Relaxed structures: Cmcm FeAl6(001) on C2221 Y3TaO7(110)

2 cells of FeAl6(001) on 1 of Y3TaO7(110), with [010] along [1-10]; the film is strained by +0.8% and +0.5% in the plane and −0.4% along its normal. The learned potential PET-MAD placed the film on the substrate, for up to three pairs of terminations. DFT then relaxed up to 6 Å on each side of the interface, with the rest of the substrate held and the rest of the film rigid, and the same atoms of each slab alone.

The interface (36 Al, 6 Fe, 42 O, 6 Ta and 18 Y atoms), relaxed in r2SCAN+rVV10:
108
Lattice="6.424 0 0 0 7.4245 0 0 0 44.8" pbc="T T F"
O 3.732 2.911 6.87
O 6.274 3.998 8.044
O 6.212 7.154 8.03
O 3.835 5.577 8.139
O 2.575 0.383 8.309
Ta 4.356 3.655 8.341
Y 0.972 1.955 8.479
Y 1.386 5.593 8.482
Ta 4.405 7.366 8.667
O 5.034 1.823 9.012
O 2.386 3.604 9.091
O 4.543 3.871 10.544
O 4.414 7.16 10.511
O 1.075 1.746 10.607
O 1.115 5.653 10.663
Y 5.363 1.853 11.331
Y 2.407 3.727 11.331
Y 5.491 5.468 11.739
Y 2.109 0 11.786
O 3.306 1.867 12.356
O 3.402 5.568 12.411
O 6.317 0.188 12.615
O 6.19 3.405 12.711
O 1.991 7.236 14.109
O 5.908 5.568 14.195
O 1.942 4.02 14.26
Ta 0.054 0 14.609
Y 3.046 1.91 14.601
Ta 0.062 3.712 14.597
Y 3.494 5.622 14.606
O 4.599 0.308 14.947
O 0.632 1.856 15.012
O 4.549 3.524 15.097
O 0.35 7.117 16.495
O 0.224 3.9 16.591
O 3.138 1.856 16.796
O 3.221 5.568 16.855
Y 1.034 1.802 17.427
Y 4.434 3.712 17.48
Y 4.208 0 17.797
Y 1.185 5.515 17.849
O 5.422 1.856 18.422
O 5.505 5.568 18.481
O 1.995 0.188 18.685
O 1.869 3.405 18.781
O 4.076 7.239 20.192
O 4.056 4.009 20.289
O 1.584 5.561 20.276
Y 5.136 1.908 20.666
Ta 2.193 3.714 20.652
Y 5.577 5.648 20.693
Ta 2.125 7.42 20.671
O 0.26 0.336 20.91
O 2.721 1.851 21.074
O 0.246 3.514 21.146
O 2.355 7.111 22.577
O 2.39 3.89 22.674
O 5.165 1.957 22.895
O 5.233 5.523 22.933
Y 3.078 1.737 23.434
Y 0.117 3.671 23.413
Y 3.217 5.553 23.974
Y 6.236 7.379 24.151
O 1.085 1.846 24.434
O 1.028 5.43 24.538
O 4.025 0.151 24.661
Al 4.153 0.841 26.333
Al 1.436 1.918 26.261
Al 1.071 5.187 26.315
Fe 3.219 3.62 27.024
Al 4.842 5.437 26.965
Fe 6.374 7.42 27.201
Al 5.45 2.746 27.38
Al 2.236 7.09 27.608
Al 1.287 3.646 28.435
Al 4.631 0.007 28.812
Al 3.386 2.317 29.231
Al 3.47 4.946 29.248
Al 0.483 1.242 29.254
Al 0.327 6.004 29.267
Al 5.755 3.603 30.144
Al 2.56 7.312 30.249
Al 4.802 1.266 31.463
Al 1.613 2.285 31.464
Fe 3.73 3.644 31.466
Al 1.59 4.979 31.463
Al 4.825 5.997 31.464
Fe 0.518 7.356 31.466
Al 5.733 3.648 32.782
Al 2.521 7.36 32.782
Al 0.304 1.25 33.621
Al 3.366 2.383 33.615
Al 3.516 4.962 33.621
Al 0.154 6.095 33.615
Al 4.364 0.01 34.552
Al 1.152 3.723 34.552
Al 5.327 2.393 35.617
Al 2.115 6.105 35.617
Fe 6.401 0.019 35.738
Fe 3.189 3.732 35.738
Al 2.099 1.395 35.933
Al 5.311 5.107 35.933
Al 4.321 0.018 37.266
Al 1.109 3.73 37.266
Al 0.074 1.425 37.945
Al 3.792 2.588 37.865
Al 3.286 5.138 37.945
Al 0.58 6.301 37.865

The slab of C2221 Y3TaO7(110) alone (42 O, 6 Ta and 18 Y atoms), relaxed in r2SCAN+rVV10:
66
Lattice="6.424 0 0 0 7.4245 0 0 0 32" pbc="T T F"
O 3.732 2.911 7.111
O 6.274 3.998 8.285
O 6.212 7.154 8.271
O 3.835 5.577 8.38
O 2.575 0.383 8.55
Ta 4.356 3.655 8.582
Y 0.972 1.955 8.72
Y 1.386 5.593 8.723
Ta 4.405 7.366 8.908
O 5.034 1.823 9.253
O 2.386 3.604 9.332
O 1.075 1.746 10.848
O 4.543 3.871 10.785
O 4.414 7.16 10.752
O 1.115 5.653 10.904
Y 5.363 1.853 11.572
Y 2.407 3.727 11.572
Y 2.109 0 12.027
Y 5.491 5.468 11.981
O 3.306 1.867 12.597
O 3.402 5.568 12.652
O 6.317 0.188 12.856
O 6.19 3.405 12.952
O 5.908 5.568 14.436
O 1.991 7.236 14.35
O 1.942 4.02 14.501
Y 3.046 1.91 14.842
Ta 0.062 3.712 14.838
Y 3.494 5.622 14.847
Ta 0.054 0 14.851
O 4.599 0.308 15.188
O 0.632 1.856 15.253
O 4.549 3.524 15.339
O 0.35 7.117 16.736
O 0.224 3.9 16.832
O 3.138 1.856 17.037
O 3.221 5.568 17.096
Y 1.034 1.802 17.668
Y 4.434 3.712 17.721
Y 4.208 0 18.038
Y 1.185 5.515 18.09
O 5.422 1.856 18.663
O 5.505 5.568 18.722
O 1.995 0.188 18.926
O 1.869 3.405 19.022
O 4.088 7.231 20.421
O 4.084 3.963 20.467
O 1.6 5.564 20.505
Ta 2.14 0.005 20.877
Y 5.149 1.916 20.945
Ta 2.221 3.71 20.904
Y 5.578 5.587 20.929
O 2.715 1.837 21.303
O 0.262 0.277 21.38
O 0.293 3.491 21.376
O 2.501 7.08 22.749
O 2.466 3.885 22.909
O 5.119 2.085 23.144
O 5.231 5.436 23.11
Y 0.289 3.702 23.68
Y 3.108 1.564 23.76
Y 6.272 7.394 24.023
Y 3.194 5.663 24.173
O 1.101 1.785 24.509
O 1.07 5.59 24.721
O 4.238 0.022 24.879

The strained slab of Cmcm FeAl6(001) alone (36 Al and 6 Fe atoms), relaxed in r2SCAN+rVV10:
42
Lattice="6.424 0 0 0 7.4245 0 0 0 25.6" pbc="T T F"
Al 1.191 3.652 6.754
Al 4.402 7.364 6.755
Al 2.121 1.293 7.92
Al 5.329 2.301 7.916
Al 5.333 5.005 7.92
Al 2.117 6.013 7.917
Fe 3.18 3.654 8.131
Fe 6.392 7.366 8.131
Al 1.19 3.651 9.377
Al 4.402 7.363 9.377
Al 0.227 1.244 10.166
Al 3.45 2.354 10.164
Al 3.439 4.957 10.166
Al 0.238 6.067 10.164
Al 5.706 3.659 11.017
Al 2.494 7.371 11.017
Al 4.771 1.285 12.333
Al 1.581 2.304 12.334
Fe 3.698 3.663 12.335
Al 1.559 4.997 12.333
Al 4.793 6.016 12.334
Fe 0.486 7.375 12.335
Al 5.702 3.666 13.651
Al 2.49 7.379 13.651
Al 0.273 1.268 14.491
Al 3.334 2.402 14.484
Al 3.485 4.981 14.491
Al 0.122 6.114 14.484
Al 4.333 0.029 15.422
Al 1.121 3.741 15.422
Al 5.296 2.412 16.486
Al 2.084 6.124 16.486
Fe 6.37 0.038 16.608
Fe 3.158 3.75 16.608
Al 2.068 1.413 16.803
Al 5.28 5.126 16.803
Al 4.289 0.037 18.136
Al 1.077 3.749 18.136
Al 3.761 2.607 18.735
Al 0.549 6.32 18.735
Al 0.042 1.444 18.814
Al 3.254 5.156 18.814

The interface (36 Al, 6 Fe, 42 O, 6 Ta and 18 Y atoms), relaxed in r2SCAN+rVV10:
108
Lattice="6.424 0 0 0 7.4245 0 0 0 44.8" pbc="T T F"
O 3.732 2.911 6.722
O 6.274 3.998 7.895
O 6.212 7.154 7.881
O 3.835 5.577 7.99
O 2.575 0.383 8.16
Ta 4.356 3.655 8.193
Y 0.972 1.955 8.331
Y 1.386 5.593 8.333
Ta 4.405 7.366 8.518
O 5.034 1.823 8.864
O 2.386 3.604 8.943
O 4.543 3.871 10.396
O 4.414 7.16 10.363
O 1.075 1.746 10.459
O 1.115 5.653 10.515
Y 5.363 1.853 11.182
Y 2.407 3.727 11.183
Y 2.109 0 11.638
Y 5.491 5.468 11.591
O 3.306 1.867 12.208
O 3.402 5.568 12.262
O 6.317 0.188 12.467
O 6.19 3.405 12.563
O 5.908 5.568 14.046
O 1.991 7.236 13.961
O 1.942 4.02 14.111
Ta 0.062 3.712 14.449
Ta 0.054 0 14.461
Y 3.046 1.91 14.453
Y 3.494 5.622 14.457
O 4.599 0.308 14.799
O 0.632 1.856 14.864
O 4.549 3.524 14.949
O 0.35 7.117 16.347
O 0.224 3.9 16.443
O 3.138 1.856 16.648
O 3.221 5.568 16.706
Y 1.034 1.802 17.279
Y 4.434 3.712 17.331
Y 4.208 0 17.649
Y 1.185 5.515 17.701
O 5.422 1.856 18.274
O 5.505 5.568 18.333
O 1.995 0.188 18.537
O 1.869 3.405 18.633
O 4.088 7.223 20.043
O 4.075 3.976 20.104
O 1.604 5.563 20.134
Y 5.141 1.894 20.523
Ta 2.207 3.698 20.506
Y 5.591 5.6 20.513
Ta 2.151 7.419 20.54
O 0.266 0.282 20.937
O 2.731 1.844 20.925
O 0.267 3.49 20.971
O 2.449 7.142 22.444
O 2.421 3.893 22.513
O 5.176 1.964 22.726
O 5.272 5.518 22.718
Y 0.173 3.699 23.272
Y 3.141 1.744 23.415
Y 6.305 7.385 23.657
Y 3.256 5.553 23.805
O 1.08 1.796 24.177
O 1.109 5.53 24.361
O 4.212 0.117 24.614
Al 0.8 2.193 26.005
Al 0.824 4.889 26.085
Al 4.465 1.003 26.227
Al 3.276 3.404 26.463
Al 4.674 5.631 26.536
Al 0.298 7.266 27.09
Al 2.453 5.86 28.145
Al 2.482 1.199 28.183
Fe 1.424 3.496 28.246
Fe 4.568 7.221 28.346
Al 5.73 2.163 28.353
Al 5.869 4.852 28.632
Al 3.524 3.531 29.308
Al 0.138 7.267 29.722
Al 4.318 1.161 30.449
Al 1.233 2.248 30.426
Al 1.345 4.827 30.474
Al 4.261 5.943 30.455
Al 5.337 3.555 31.29
Al 2.124 7.267 31.29
Al 6.265 1.175 32.608
Al 3.03 2.194 32.609
Fe 0.913 3.552 32.611
Al 3.053 4.887 32.608
Al 6.242 5.906 32.609
Fe 4.125 7.264 32.611
Al 5.348 3.547 33.932
Al 2.135 7.26 33.932
Al 4.391 1.137 34.757
Al 1.165 2.241 34.763
Al 1.179 4.85 34.757
Al 4.377 5.954 34.763
Al 3.416 3.541 35.547
Al 0.204 7.254 35.547
Fe 1.428 3.544 36.798
Fe 4.64 7.257 36.798
Al 2.475 1.181 36.988
Al 5.69 2.19 36.996
Al 5.687 4.893 36.988
Al 2.478 5.902 36.996
Al 3.398 3.541 38.16
Al 0.186 7.253 38.16

The strained slab of Cmcm FeAl6(001) alone (36 Al and 6 Fe atoms), relaxed in r2SCAN+rVV10:
42
Lattice="6.424 0 0 0 7.4245 0 0 0 25.6" pbc="T T F"
Al 1.302 2.147 6.737
Al 4.513 5.859 6.737
Al 4.085 0.994 6.829
Al 0.875 4.707 6.829
Al 0.269 7.258 7.45
Al 3.481 3.546 7.45
Al 5.726 2.154 8.796
Al 2.514 5.866 8.796
Al 2.49 1.181 9.031
Fe 1.407 3.534 9.003
Al 5.702 4.893 9.03
Fe 4.62 7.246 9.003
Al 3.464 3.539 10.169
Al 0.253 7.252 10.169
Al 4.45 1.162 11.108
Al 1.107 2.281 11.1
Al 1.238 4.875 11.108
Al 4.319 5.994 11.1
Al 5.313 3.6 11.949
Al 2.101 7.313 11.949
Al 6.241 1.22 13.266
Al 3.006 2.239 13.268
Fe 0.889 3.598 13.269
Al 3.029 4.933 13.266
Al 6.218 5.951 13.268
Fe 4.101 7.31 13.269
Al 5.324 3.593 14.59
Al 2.112 7.305 14.59
Al 4.367 1.183 15.416
Al 1.141 2.287 15.422
Al 1.155 4.895 15.416
Al 4.353 5.999 15.422
Al 3.392 3.587 16.206
Al 0.18 7.299 16.206
Fe 1.404 3.59 17.457
Fe 4.616 7.302 17.457
Al 2.451 1.226 17.646
Al 5.663 4.939 17.646
Al 5.666 2.235 17.654
Al 2.454 5.947 17.654
Al 3.374 3.586 18.818
Al 0.163 7.298 18.818

The interface (36 Al, 6 Fe, 42 O, 6 Ta and 18 Y atoms), relaxed in r2SCAN+rVV10:
108
Lattice="6.424 0 0 0 7.4245 0 0 0 44.8" pbc="T T F"
O 3.732 2.911 6.899
O 6.274 3.998 8.073
O 6.212 7.154 8.059
O 3.835 5.577 8.168
O 2.575 0.383 8.338
Ta 4.356 3.655 8.371
Y 0.972 1.955 8.508
Y 1.386 5.593 8.511
Ta 4.405 7.366 8.696
O 5.034 1.823 9.042
O 2.386 3.604 9.12
O 4.414 7.16 10.54
O 1.075 1.746 10.637
O 4.543 3.871 10.574
O 1.115 5.653 10.693
Y 5.363 1.853 11.36
Y 2.407 3.727 11.361
Y 2.109 0 11.815
Y 5.491 5.468 11.769
O 3.306 1.867 12.385
O 3.402 5.568 12.44
O 6.317 0.188 12.644
O 6.19 3.405 12.74
O 1.991 7.236 14.138
O 5.908 5.568 14.224
O 1.942 4.02 14.289
Ta 0.054 0 14.639
Y 3.046 1.91 14.63
Ta 0.062 3.712 14.626
Y 3.494 5.622 14.635
O 4.599 0.308 14.976
O 0.632 1.856 15.041
O 4.549 3.524 15.127
O 0.35 7.117 16.525
O 0.224 3.9 16.621
O 3.138 1.856 16.825
O 3.221 5.568 16.884
Y 1.034 1.802 17.457
Y 4.434 3.712 17.509
Y 4.208 0 17.826
Y 1.185 5.515 17.879
O 5.422 1.856 18.451
O 5.505 5.568 18.51
O 1.995 0.188 18.715
O 1.869 3.405 18.811
O 4.086 7.216 20.239
O 4.08 3.971 20.262
O 1.617 5.569 20.325
Ta 2.164 0.01 20.715
Y 5.139 1.912 20.699
Ta 2.213 3.695 20.691
Y 5.603 5.583 20.684
O 0.257 0.283 21.145
O 2.76 1.847 21.092
O 0.277 3.486 21.151
O 2.418 3.886 22.692
O 2.38 7.195 22.664
O 5.284 5.473 22.841
O 5.227 1.992 22.917
Y 0.182 3.743 23.47
Y 0.008 0.045 23.653
Y 3.262 1.66 23.716
Y 3.257 5.529 23.927
O 1.167 1.931 24.429
O 1.028 5.621 24.547
O 4.38 7.353 24.593
Al 1.616 2.54 26.142
Al 4.678 6.823 26.313
Al 0.844 5.578 26.374
Al 3.48 4.545 26.884
Al 4.009 1.937 27.068
Al 0.165 0.704 27.296
Al 6.043 3.539 27.625
Al 2.569 7.152 27.785
Al 5.176 5.827 28.977
Al 1.889 2.105 29.102
Fe 4.01 3.493 29.103
Al 1.821 4.878 29.174
Al 5.071 1.099 29.433
Fe 0.781 7.239 29.41
Al 6.058 3.505 30.368
Al 2.852 7.188 30.461
Al 3.825 4.833 31.328
Al 0.602 1.128 31.412
Al 3.671 2.268 31.368
Al 0.452 5.932 31.383
Al 1.439 3.565 32.239
Al 4.651 7.277 32.239
Al 5.575 2.211 33.515
Fe 3.449 3.565 33.514
Al 2.363 5.923 33.515
Fe 0.237 7.277 33.514
Al 2.372 1.195 33.565
Al 5.584 4.907 33.565
Al 1.445 3.564 34.918
Al 4.657 7.277 34.918
Al 0.529 1.152 35.664
Al 3.777 2.286 35.66
Al 3.741 4.864 35.664
Al 0.565 5.999 35.66
Al 6.072 3.585 36.832
Al 2.86 7.297 36.832
Fe 3.897 3.571 37.644
Fe 0.685 7.283 37.644
Al 5.126 1.314 37.883
Al 1.904 2.126 37.87
Al 1.914 5.026 37.883
Al 5.116 5.838 37.87

The strained slab of Cmcm FeAl6(001) alone (36 Al and 6 Fe atoms), relaxed in r2SCAN+rVV10:
42
Lattice="6.424 0 0 0 7.4245 0 0 0 25.6" pbc="T T F"
Al 1.702 3.701 6.933
Al 4.908 7.412 6.917
Al 0.736 1.261 7.612
Al 3.954 4.975 7.61
Al 3.757 2.259 7.666
Al 0.538 5.973 7.669
Al 6.048 3.555 8.53
Al 2.837 7.267 8.527
Al 5.115 1.23 9.847
Al 1.903 4.944 9.847
Al 1.913 2.227 9.881
Fe 4.028 3.588 9.859
Al 5.125 5.94 9.883
Fe 0.818 7.301 9.859
Al 6.022 3.576 11.173
Al 2.812 7.289 11.172
Al 0.542 1.173 12.011
Al 3.74 2.286 12.007
Al 3.754 4.885 12.012
Al 0.528 5.998 12.007
Al 1.471 3.595 12.868
Al 4.683 7.307 12.868
Al 5.607 2.24 14.145
Fe 3.481 3.594 14.144
Al 2.395 5.952 14.145
Fe 0.269 7.307 14.144
Al 2.404 1.225 14.195
Al 5.616 4.937 14.195
Al 1.477 3.594 15.548
Al 4.689 7.306 15.548
Al 0.561 1.181 16.294
Al 3.809 2.316 16.29
Al 3.773 4.894 16.294
Al 0.597 6.028 16.29
Al 6.104 3.615 17.462
Al 2.892 7.327 17.462
Fe 3.93 3.6 18.274
Fe 0.718 7.312 18.274
Al 5.158 1.343 18.513
Al 1.936 2.155 18.499
Al 1.946 5.056 18.513
Al 5.148 5.868 18.499
